Relaxed structures from a DFT study of Au on Al's site in Al2O3 (R-3c)

They can include metastable forms and reference structures, such as a clean host or a free molecule. Learned potentials proposed many of the starting structures, and made any amorphous part.

A periodic cell (Al75AuO114, charge -2), relaxed in r2SCAN:
190
Lattice="4.7594 10.9914 -4.332 7.1392 -9.6175 -4.332 -11.8986 -1.3739 -4.332" pbc="T T T"
O -0.731 -1.482 -11.924
O 1.652 0.112 -11.934
O -0.926 1.367 -11.922
Al 0.009 -0.006 -11.075
Al 0.018 -2.74 -10.581
Al -2.376 1.369 -10.591
Al 2.377 1.353 -10.581
O 0.909 -4.165 -9.807
O -1.643 -2.86 -9.751
O 3.1 -2.873 -9.776
O -4.025 -1.267 -9.752
O 5.531 -1.252 -9.807
O 0.721 -1.25 -9.776
O -1.471 0.001 -9.755
O 3.316 -0.001 -9.776
O 0.697 1.294 -9.807
O 5.495 1.272 -9.755
O 3.104 2.852 -9.751
O -1.65 -5.385 -9.745
O -3.817 -4.12 -9.745
O -4.014 1.273 -9.743
O -1.655 2.857 -9.744
O -3.841 4.112 -9.735
O 0.92 4.121 -9.745
O -1.649 5.375 -9.737
Al -4.706 -5.515 -8.904
Al 0.003 -5.492 -8.908
Al -2.38 -1.376 -8.903
Al 7.134 -1.373 -8.908
Al -4.762 2.748 -8.905
Al 0.001 2.743 -8.908
Al 4.757 2.748 -8.903
Al -2.383 6.867 -8.907
Al 2.379 -1.374 -8.744
Al -4.755 -8.254 -8.42
Al -2.37 -4.116 -8.416
Al 2.381 -4.128 -8.449
Al -4.746 0.011 -8.424
Al -0.006 0.001 -8.449
Al 4.763 0.004 -8.449
Al 9.517 0.003 -8.416
Al -2.383 4.119 -8.416
Al 2.379 4.109 -8.416
Al -4.76 8.243 -8.441
O 1.569 -2.718 -7.731
O 3.948 -1.404 -7.731
O 1.62 -0.001 -7.731
O -0.919 -9.618 -7.592
O -3.102 -8.358 -7.589
O -5.472 -6.78 -7.558
O -0.73 -6.763 -7.58
O -3.289 -5.502 -7.579
O 1.46 -5.51 -7.591
O 4.049 -4.259 -7.608
O -5.471 -4.248 -7.572
O -0.733 -4.242 -7.583
O -3.127 -2.641 -7.592
O 6.419 -2.635 -7.583
O -5.669 -1.367 -7.581
O -0.954 -1.378 -7.608
O 8.601 -1.372 -7.58
O -3.116 -0.109 -7.579
O 6.421 -0.103 -7.591
O -5.483 1.493 -7.578
O -0.743 1.49 -7.591
O 4.043 1.514 -7.608
O 8.787 1.484 -7.577
O -3.3 2.746 -7.577
O 1.452 2.755 -7.583
O 6.223 2.753 -7.579
O -5.481 4.01 -7.59
O -0.733 4.013 -7.58
O 4.035 4.028 -7.592
O 8.794 4.001 -7.578
O -7.87 5.614 -7.589
O -3.111 5.604 -7.592
O 1.639 5.599 -7.579
O -5.683 6.871 -7.601
O -0.928 6.865 -7.589
O -3.11 8.13 -7.602
Al 0.055 -2.724 -6.777
Al 4.71 -2.712 -6.777
Al 2.372 1.314 -6.777
Al -7.132 -6.888 -6.723
Al -2.377 -6.883 -6.734
Al 2.383 -6.87 -6.737
Al -4.762 -2.752 -6.737
Al 9.528 -2.739 -6.734
Al -7.128 1.389 -6.723
Al -2.382 1.371 -6.737
Al 7.137 1.377 -6.737
Al -4.759 5.506 -6.743
Al -0.014 5.499 -6.734
Al 4.757 5.499 -6.737
Al -2.39 9.612 -6.743
Al 2.373 -9.619 -6.259
Al -4.767 -5.507 -6.255
Al -0.008 -5.489 -6.262
Al -7.143 -1.363 -6.258
Al 7.136 -1.385 -6.262
Al -9.506 2.747 -6.255
Al -4.758 2.754 -6.259
Al 0.01 2.751 -6.262
Al 2.373 6.881 -6.255
Al 7.15 6.866 -6.258
Al 4.773 -5.474 -6.245
Al -2.368 -1.397 -6.245
Al 4.733 2.748 -6.245
Al -2.397 6.881 -6.249
Au 2.379 -1.374 -5.571
O 3.109 -8.153 -5.411
O 0.915 -6.873 -5.42
O 5.688 -6.875 -5.415
O 3.11 -5.665 -5.406
O -1.66 -5.627 -5.413
O 7.898 -5.628 -5.406
O 5.62 -4.078 -5.416
O -8.79 -4.009 -5.425
O -4.064 -4.027 -5.406
O 0.715 -4.018 -5.416
O 3.528 -3.107 -5.397
O -1.582 -2.829 -5.416
O -6.223 -2.745 -5.419
O -8.792 -1.486 -5.425
O -4.039 -1.489 -5.415
O 0.304 -1.503 -5.397
O 5.501 -1.494 -5.416
O -6.401 0.114 -5.403
O -1.702 0.138 -5.406
O 3.305 0.487 -5.397
O -8.591 1.38 -5.405
O -3.856 1.383 -5.411
O 0.922 1.389 -5.416
O 5.73 1.404 -5.406
O -6.407 2.635 -5.412
O -1.651 2.643 -5.42
O 3.1 2.784 -5.416
O -4.026 4.221 -5.423
O 5.489 4.241 -5.415
O 0.716 4.25 -5.413
O -1.462 5.503 -5.419
O 3.303 5.532 -5.406
O 0.728 6.76 -5.413
O 5.494 6.761 -5.419
O 3.099 8.357 -5.405
O 0.921 9.621 -5.412
Al 4.76 -8.243 -4.573
Al -2.424 -4.159 -4.572
Al 2.365 -4.17 -4.573
Al -9.516 -0.001 -4.575
Al -4.76 -0.002 -4.573
Al -0.035 0.036 -4.573
Al 4.808 0.011 -4.573
Al -2.379 4.123 -4.571
Al 2.369 4.178 -4.572
Al 4.758 8.247 -4.575
Al 2.382 -6.888 -4.092
Al 4.801 -2.82 -4.103
Al -4.771 -2.747 -4.088
Al -0.084 -2.749 -4.103
Al -7.136 1.373 -4.084
Al -2.397 1.38 -4.092
Al 2.421 1.446 -4.103
Al -0.011 5.501 -4.084
Al 4.766 5.504 -4.088
O 1.626 -2.878 -3.254
O -5.493 -1.256 -3.259
O 4.058 -1.274 -3.254
O 1.453 0.03 -3.254
O -0.91 4.108 -3.26
O 1.65 -5.399 -3.25
O 3.851 -4.155 -3.19
O -0.943 -4.13 -3.24
O -3.136 -2.864 -3.226
O -0.765 -1.259 -3.19
O -3.312 0 -3.246
O -5.488 1.265 -3.245
O -0.742 1.27 -3.25
O 4.051 1.291 -3.19
O -3.108 2.851 -3.247
O 1.654 2.881 -3.24
O 3.847 4.147 -3.226
O 1.649 5.398 -3.247
Al 2.379 -1.374 -2.453
Al -2.399 -1.372 -2.391
Al 0.004 2.747 -2.405
Al -0.009 -0.009 -1.926
O 0.922 -1.376 -1.093
O -1.658 -0.105 -1.071
O 0.728 1.479 -1.087
